Relaxed structures from a DFT study of CHCCC adsorbed on Mo(321)

They can include metastable forms and reference structures, such as a clean host or a free molecule. Learned potentials proposed many of the starting structures, and made any amorphous part.

A slab (C4HMo66), relaxed in rev-vdW-DF2 with the first 30 atoms held:
71
Lattice="9.9571 0 0 -1.9914 11.1768 0 0 0 22.5" pbc="T T F"
Mo 0 0 6
Mo 7.966 1.863 6
Mo 5.974 3.726 6
Mo 3.983 5.588 6
Mo 1.991 7.451 6
Mo 0 9.314 6
Mo 2.987 0.532 6.841
Mo 0.996 2.395 6.841
Mo 8.961 4.258 6.841
Mo 6.97 6.121 6.841
Mo 4.978 7.983 6.841
Mo 2.987 9.846 6.841
Mo 5.974 1.065 7.683
Mo 3.983 2.927 7.683
Mo 1.991 4.79 7.683
Mo 0 6.653 7.683
Mo 7.966 8.516 7.683
Mo 5.974 10.379 7.683
Mo 8.961 1.597 8.525
Mo 6.97 3.46 8.525
Mo 4.978 5.322 8.525
Mo 2.987 7.185 8.525
Mo 0.996 9.048 8.525
Mo -0.996 10.911 8.525
Mo 3.983 0.266 9.366
Mo 1.991 2.129 9.366
Mo 0 3.992 9.366
Mo 7.966 5.854 9.366
Mo 5.974 7.717 9.366
Mo 3.983 9.58 9.366
Mo 6.989 0.793 10.217
Mo 4.983 2.66 10.181
Mo 3 4.509 10.223
Mo 1.019 6.385 10.223
Mo -0.974 8.245 10.206
Mo 6.987 10.101 10.209
Mo 0.039 1.322 11.067
Mo 8.02 3.178 11.06
Mo 5.999 5.039 11.066
Mo 4.02 6.878 11.1
Mo 2.036 8.756 11.078
Mo 0.04 10.618 11.069
Mo 3.027 1.854 11.906
Mo 1.051 3.727 11.907
Mo -0.937 5.568 11.886
Mo 7.004 7.434 11.921
Mo 5.003 9.272 11.921
Mo 3.01 11.159 11.917
Mo 6.023 2.412 12.667
Mo 8.044 0.446 12.768
Mo 2.008 6.146 12.79
Mo 0.02 7.969 12.773
Mo 8.003 9.822 12.771
Mo 3.967 4.256 12.862
Mo 0.966 1.071 13.483
Mo 6.951 4.901 13.519
Mo 2.948 8.521 13.51
Mo 0.974 10.407 13.51
Mo 8.856 2.897 13.568
Mo 4.944 6.661 13.595
Mo -0.084 5.304 14.216
Mo 5.939 9.008 14.235
Mo 4.01 11.029 14.238
Mo 3.831 1.6 14.288
Mo 1.827 3.402 14.252
Mo 7.98 7.207 14.251
C 7.266 1.711 14.389
C 5.496 3.436 14.49
C 5.109 4.771 14.824
C 5.944 2.076 14.851
H 4.851 4.997 15.871

A slab (C4HMo66), relaxed in rev-vdW-DF2 with the first 30 atoms held:
71
Lattice="9.9571 0 0 -1.9914 11.1768 0 0 0 22.5" pbc="T T F"
Mo 0 0 6
Mo 7.966 1.863 6
Mo 5.974 3.726 6
Mo 3.983 5.588 6
Mo 1.991 7.451 6
Mo 0 9.314 6
Mo 2.987 0.532 6.841
Mo 0.996 2.395 6.841
Mo 8.961 4.258 6.841
Mo 6.97 6.121 6.841
Mo 4.978 7.983 6.841
Mo 2.987 9.846 6.841
Mo 5.974 1.065 7.683
Mo 3.983 2.927 7.683
Mo 1.991 4.79 7.683
Mo 0 6.653 7.683
Mo 7.966 8.516 7.683
Mo 5.974 10.379 7.683
Mo 8.961 1.597 8.525
Mo 6.97 3.46 8.525
Mo 4.978 5.322 8.525
Mo 2.987 7.185 8.525
Mo 0.996 9.048 8.525
Mo -0.996 10.911 8.525
Mo 3.983 0.266 9.366
Mo 1.991 2.129 9.366
Mo 0 3.992 9.366
Mo 7.966 5.854 9.366
Mo 5.974 7.717 9.366
Mo 3.983 9.58 9.366
Mo 6.981 0.787 10.222
Mo 4.995 2.654 10.22
Mo 3.003 4.504 10.222
Mo 1.019 6.375 10.207
Mo -0.979 8.253 10.228
Mo 6.981 10.106 10.2
Mo 0.018 1.317 11.028
Mo 8.001 3.173 11.067
Mo 6.011 5.03 11.072
Mo 4.029 6.878 11.071
Mo 2.044 8.763 11.055
Mo 0.032 10.631 11.087
Mo 3.017 1.822 11.934
Mo 1.015 3.705 11.914
Mo -0.963 5.566 11.914
Mo 7.013 7.433 11.906
Mo 5.029 9.288 11.91
Mo 3.044 11.171 11.889
Mo 7.983 0.532 12.753
Mo 6.019 2.412 12.798
Mo 3.992 4.207 12.795
Mo 2.048 6.112 12.763
Mo 0.083 7.913 12.751
Mo 7.965 9.861 12.766
Mo 8.932 2.958 13.498
Mo 6.912 4.781 13.493
Mo 4.991 6.638 13.502
Mo 3.002 8.529 13.471
Mo 0.989 10.299 13.539
Mo 0.877 1.155 13.559
Mo -0.021 5.303 14.233
Mo 8.021 7.257 14.246
Mo 5.893 9.021 14.241
Mo 3.949 10.904 14.21
Mo 3.935 1.526 14.273
Mo 1.977 3.534 14.288
C -0.89 9.071 14.538
C -0.743 10.389 14.917
C 2.089 0.285 15.203
C 2.009 1.676 15.497
H 1.53 1.958 16.451

A slab (C4HMo66), relaxed in rev-vdW-DF2 with the first 30 atoms held:
71
Lattice="9.9571 0 0 -1.9914 11.1768 0 0 0 22.5" pbc="T T F"
Mo 0 0 6
Mo 7.966 1.863 6
Mo 5.974 3.726 6
Mo 3.983 5.588 6
Mo 1.991 7.451 6
Mo 0 9.314 6
Mo 2.987 0.532 6.841
Mo 0.996 2.395 6.841
Mo 8.961 4.258 6.841
Mo 6.97 6.121 6.841
Mo 4.978 7.983 6.841
Mo 2.987 9.846 6.841
Mo 5.974 1.065 7.683
Mo 3.983 2.927 7.683
Mo 1.991 4.79 7.683
Mo 0 6.653 7.683
Mo 7.966 8.516 7.683
Mo 5.974 10.379 7.683
Mo 8.961 1.597 8.525
Mo 6.97 3.46 8.525
Mo 4.978 5.322 8.525
Mo 2.987 7.185 8.525
Mo 0.996 9.048 8.525
Mo -0.996 10.911 8.525
Mo 3.983 0.266 9.366
Mo 1.991 2.129 9.366
Mo 0 3.992 9.366
Mo 7.966 5.854 9.366
Mo 5.974 7.717 9.366
Mo 3.983 9.58 9.366
Mo 6.987 0.802 10.227
Mo 4.989 2.654 10.199
Mo 2.998 4.513 10.222
Mo 1.012 6.38 10.22
Mo -0.98 8.23 10.222
Mo 6.992 10.101 10.207
Mo 5.992 5.043 11.027
Mo 0.052 1.312 11.056
Mo 7.998 3.18 11.086
Mo 4.017 6.899 11.067
Mo 2.028 8.755 11.073
Mo 0.046 10.604 11.071
Mo 3.038 1.838 11.911
Mo 1.053 3.72 11.889
Mo -0.966 5.548 11.933
Mo 6.989 7.431 11.914
Mo 5.011 9.291 11.914
Mo 3.03 11.159 11.906
Mo 8.047 0.463 12.751
Mo 5.975 2.41 12.764
Mo 4.001 4.257 12.753
Mo 2.035 6.138 12.798
Mo 0.01 7.933 12.796
Mo 8.021 9.837 12.764
Mo 1.009 1.078 13.472
Mo 8.954 2.849 13.538
Mo 4.949 6.684 13.497
Mo 2.931 8.504 13.493
Mo 1.008 10.364 13.501
Mo 6.854 4.88 13.557
Mo 3.904 1.571 14.242
Mo 1.961 3.451 14.21
Mo 5.955 9.029 14.234
Mo 4.039 10.981 14.244
Mo -0.047 5.251 14.273
Mo 7.951 7.26 14.289
C 7.061 1.62 14.547
C 7.224 2.937 14.921
C 8.062 4.011 15.202
C 7.985 5.401 15.498
H 7.505 5.684 16.451
